Relaxed surfaces of LiTeCs (P4/nmm)

Miller indices refer to the conventional cell with roughly a = 5.0 Å, c = 8.4 Å. A slab's termination, or an adsorbate's site, needn't be the most stable one. Unless it was free, the lattice is the bulk crystal's, which may come from another functional.

A (001) slab (6 Cs, 6 Li and 6 Te atoms), relaxed in r2SCAN+rVV10 with the first 6 atoms held:
18
Lattice="5.0126 0 0 0 5.0126 0 0 0 38.519" pbc="T T F"
Cs 3.759 3.759 16.429
Te 1.253 1.253 17.818
Li 3.759 1.253 19.26
Li 1.253 3.759 19.26
Te 3.759 3.759 20.701
Cs 1.253 1.253 22.09
Cs 3.759 3.759 8.228
Te 1.253 1.253 9.58
Li 3.759 1.253 11.026
Li 1.253 3.759 11.026
Te 3.759 3.759 12.463
Cs 1.253 1.253 13.852
Cs 3.759 3.759 24.667
Te 1.253 1.253 26.056
Li 3.759 1.253 27.493
Li 1.253 3.759 27.493
Te 3.759 3.759 28.939
Cs 1.253 1.253 30.291
